Relaxed structures: Pm-3m TbMg(111) on P42/m La2Pd2O5(110)

2 cells of TbMg(111) on 1 of La2Pd2O5(110), with [10-1] along [001]; the film is strained by +4.7% and +1.8% in the plane and −0.7% along its normal. The learned potential PET-MAD placed the film on the substrate, for up to three pairs of terminations. DFT then relaxed up to 6 Å on each side of the interface, with the rest of the substrate held and the rest of the film rigid, and the same atoms of each slab alone.

The interface (20 La, 12 Mg, 50 O, 20 Pd and 12 Tb atoms), relaxed in r2SCAN+rVV10:
114
Lattice="5.6108 0 0 0 9.4439 0 0 0 50.4" pbc="T T F"
O 1.453 3.623 7.385
O 4.158 3.625 7.386
La 5.61 8.304 7.54
Pd 2.804 5.053 7.779
O 1.409 6.567 8.164
O 4.201 6.567 8.16
La 2.806 1.966 8.414
Pd 0 3.375 8.716
O 1.38 9.398 8.913
O 4.235 9.397 8.922
Pd 5.609 6.077 9.564
La 2.805 7.661 9.875
O 1.378 2.851 10.167
O 4.235 2.854 10.166
Pd 2.804 4.278 10.546
La 0.001 0.751 10.836
O 1.435 5.715 10.984
O 4.174 5.717 10.983
O 1.434 8.496 11.954
O 4.178 8.498 11.956
La -0.001 3.983 12.103
Pd 2.805 0.453 12.482
O 1.36 1.863 12.866
O 4.251 1.863 12.866
La 2.805 6.471 13.092
Pd 0 8.094 13.379
O 1.403 4.722 13.832
O 4.208 4.722 13.832
Pd 0 1.349 14.285
La 2.805 2.973 14.572
O 1.36 7.581 14.798
O 4.251 7.581 14.798
Pd 2.805 8.991 15.181
La 0 5.462 15.58
O 1.445 0.966 15.695
O 4.165 0.966 15.695
O 1.445 3.756 16.691
O 4.165 3.756 16.691
La 0 8.704 16.805
Pd 2.805 5.175 17.204
O 1.36 6.585 17.588
O 4.251 6.585 17.588
La 2.805 1.748 17.814
Pd 0 3.372 18.101
O 1.403 0 18.554
O 4.208 0 18.554
Pd 0 6.072 19.007
La 2.805 7.695 19.294
O 1.36 2.859 19.52
O 4.251 2.859 19.52
Pd 2.805 4.269 19.903
La 0 0.74 20.302
O 1.445 5.688 20.417
O 4.165 5.688 20.417
O 1.445 8.478 21.413
O 4.165 8.478 21.413
La 0 3.982 21.527
Pd 2.805 0.453 21.926
O 1.36 1.863 22.31
O 4.251 1.863 22.31
La 2.805 6.471 22.536
Pd 0 8.094 22.823
O 1.403 4.722 23.276
O 4.208 4.722 23.276
Pd 0 1.349 23.729
La 2.805 2.973 24.016
O 1.36 7.581 24.242
O 4.251 7.581 24.242
Pd 2.805 8.991 24.625
O 4.163 0.961 25.148
La 0.02 5.439 25.057
O 1.436 0.956 25.155
O 4.154 3.729 26.113
O 1.489 3.768 26.12
La 5.59 8.63 26.196
Pd 2.846 5.183 26.627
O 1.438 6.611 26.933
O 4.303 6.543 27.133
La 2.741 1.834 27.247
Pd 5.605 3.406 27.53
O 1.352 9.412 28.023
O 4.094 9.387 27.975
La 2.697 7.538 28.601
O 4.233 2.851 28.96
Pd 5.391 6.279 28.958
O 1.239 2.86 29.114
La 5.484 0.859 29.463
Tb 5.482 4.003 30.487
Pd 2.794 2.349 30.622
O 0.452 6.063 31.033
O 2.936 7.529 31.253
Mg 4.837 7.479 31.821
Tb 2.346 0.056 31.909
Tb 1.873 6.28 32.735
Mg 2.277 3.117 32.89
Tb 5.012 1.454 33.488
Mg 4.745 4.692 34.407
Mg 2.167 0.108 34.877
Tb 4.894 7.884 35.46
Tb 1.952 3.248 35.848
Mg 4.81 1.654 36.802
Mg 2.005 6.376 36.802
Tb 2.005 0.08 37.888
Tb 4.81 4.802 37.888
Mg 2.009 3.255 38.886
Mg 4.815 7.977 38.886
Tb 4.816 1.696 40.05
Tb 2.01 6.418 40.05
Mg 2.017 0.129 41.319
Mg 4.823 4.85 41.319
Tb 2.016 3.307 42.03
Tb 4.821 8.029 42.03
Mg 4.823 1.779 43.066
Mg 2.018 6.501 43.066

The strained slab of Pm-3m TbMg(111) alone (12 Mg and 12 Tb atoms), relaxed in r2SCAN+rVV10:
24
Lattice="5.6108 0 0 0 9.4439 0 0 0 25.6" pbc="T T F"
Tb 1.95 0.047 7.05
Tb 4.755 4.769 7.05
Mg 1.95 3.2 7.918
Mg 4.756 7.922 7.918
Tb 4.757 1.667 8.989
Tb 1.951 6.389 8.989
Mg 1.952 0.116 10.172
Mg 4.758 4.838 10.172
Tb 1.953 3.292 11.142
Tb 4.758 8.014 11.142
Mg 4.759 1.751 12.287
Mg 1.954 6.473 12.287
Tb 1.954 0.177 13.373
Tb 4.759 4.899 13.373
Mg 1.959 3.351 14.371
Mg 4.764 8.073 14.371
Tb 4.765 1.792 15.535
Tb 1.96 6.514 15.535
Mg 1.966 0.225 16.804
Mg 4.772 4.947 16.804
Tb 1.965 3.403 17.515
Tb 4.771 8.125 17.515
Mg 4.772 1.875 18.551
Mg 1.967 6.597 18.551
